Relaxed surfaces of ScHf2N3 (Immm)

Miller indices refer to the conventional cell with roughly a = 3.2 Å, b = 9.5 Å, c = 4.5 Å. A slab's termination, or an adsorbate's site, needn't be the most stable one. Unless it was free, the lattice is the bulk crystal's, which may come from another functional.

A (001) slab (10 Hf, 15 N and 5 Sc atoms), relaxed in PBEsol:
30
Lattice="3.1715 0 0 0 9.5242 0 0 0 23.9603" pbc="T T F"
N 1.586 4.762 7.446
Sc 0 0 7.539
N 1.586 1.621 7.485
N 1.586 7.903 7.485
Hf 0 3.184 7.62
Hf 0 6.34 7.62
N 0 0 9.714
N 0 3.168 9.727
N 0 6.356 9.727
Hf 1.586 1.555 9.759
Sc 1.586 4.762 9.762
Hf 1.586 7.969 9.759
Sc 0 0 11.98
N 1.586 1.591 11.98
Hf 0 3.19 11.98
N 1.586 4.762 11.98
Hf 0 6.334 11.98
N 1.586 7.933 11.98
N 0 0 14.246
Hf 1.586 1.555 14.201
N 0 3.168 14.233
Sc 1.586 4.762 14.199
N 0 6.356 14.233
Hf 1.586 7.969 14.201
Hf 0 3.184 16.34
Hf 0 6.34 16.34
Sc 0 0 16.421
N 1.586 1.621 16.475
N 1.586 4.762 16.514
N 1.586 7.903 16.475

A (130) slab (10 Hf, 15 N and 5 Sc atoms), relaxed in PBEsol:
30
Lattice="4.4801 0 0 -2.2401 6.7312 0 0 0 24.0014" pbc="T T F"
N 2.24 2.245 7.491
N 0 4.501 7.479
N 2.24 6.705 7.483
Hf 2.24 0.013 7.63
Sc 0 2.241 7.577
Hf 2.24 4.474 7.616
N 2.24 4.489 9.737
N 0 6.726 9.739
Sc 0 0.016 9.784
N 0 2.248 9.754
Hf 2.24 2.23 9.765
Hf 0 4.487 9.773
N 0 0.001 11.995
N 2.24 2.248 12.006
Hf 0 2.254 12.029
N 0 4.49 12.001
Sc 2.24 4.49 12.001
Hf 0 6.726 11.973
Hf 0 0.019 14.237
N 2.24 0 14.247
Sc 2.24 2.232 14.218
Hf 0 4.493 14.228
N 0 2.254 14.263
N 2.24 4.491 14.264
Sc 2.24 0.007 16.424
Hf 0 2.236 16.371
Hf 2.24 4.506 16.386
N 0 0.003 16.51
N 2.24 2.275 16.518
N 0 4.478 16.522

A (150) slab (28 Hf, 42 N and 14 Sc atoms), relaxed in PBEsol:
84
Lattice="4.4801 0 0 0 18.4979 0 0 0 26.4307" pbc="T T F"
N 2.24 0.219 7.525
Sc 0 0.247 7.559
N 0 2.266 8.023
N 2.24 11.567 8.033
Hf 2.24 2.239 8.172
Hf 0 11.567 8.168
N 2.24 4.397 8.582
N 0 13.578 8.608
Hf 0 4.382 8.732
Hf 2.24 13.606 8.755
N 0 6.535 9.125
N 2.24 15.743 9.138
Sc 2.24 6.51 9.211
Sc 0 15.701 9.223
Hf 2.24 17.864 9.502
N 0 17.957 9.579
Hf 0 8.597 9.739
N 2.24 8.644 9.707
Hf 2.24 10.778 10.118
Hf 0 1.643 10.241
N 2.24 1.639 10.19
N 0 10.876 10.166
N 0 3.825 10.761
Sc 2.24 3.835 10.817
Sc 0 13.044 10.829
N 2.24 13.056 10.765
Hf 0 5.98 11.342
N 2.24 6.002 11.333
N 0 15.239 11.324
Hf 2.24 15.266 11.358
Hf 0 17.436 11.807
N 2.24 17.417 11.797
N 0 8.164 11.854
Hf 2.24 8.18 11.913
Sc 0 10.343 12.346
N 0 1.084 12.392
Sc 2.24 1.075 12.369
N 2.24 10.325 12.391
Hf 0 3.266 12.9
N 2.24 3.266 12.928
Hf 2.24 12.484 12.934
N 0 12.519 12.952
N 0 5.449 13.502
Hf 2.24 5.449 13.531
Hf 0 14.73 13.497
N 2.24 14.694 13.479
N 2.24 7.631 14.039
N 0 16.888 14.039
Sc 0 7.64 14.061
Sc 2.24 16.87 14.085
Hf 0 0.535 14.518
N 2.24 0.552 14.577
N 0 9.796 14.634
Hf 2.24 9.777 14.624
N 0 2.713 15.098
Hf 2.24 2.736 15.089
Hf 0 11.947 15.073
N 2.24 11.974 15.107
Sc 0 4.881 15.613
Sc 2.24 14.169 15.601
N 2.24 4.89 15.669
N 0 14.157 15.666
N 0 7.076 16.241
Hf 2.24 7.072 16.19
N 2.24 16.337 16.265
Hf 0 16.435 16.312
N 0 0.071 16.723
Hf 2.24 0.118 16.692
Hf 0 9.349 16.928
N 2.24 9.257 16.851
Sc 0 2.205 17.219
Sc 2.24 11.512 17.207
N 2.24 2.18 17.306
N 0 11.47 17.293
Hf 2.24 4.333 17.699
Hf 0 13.607 17.676
N 0 4.318 17.848
N 2.24 13.636 17.822
Hf 0 6.476 18.259
Hf 2.24 15.646 18.262
N 2.24 6.449 18.408
N 0 15.646 18.397
N 0 8.496 18.906
Sc 2.24 8.468 18.871
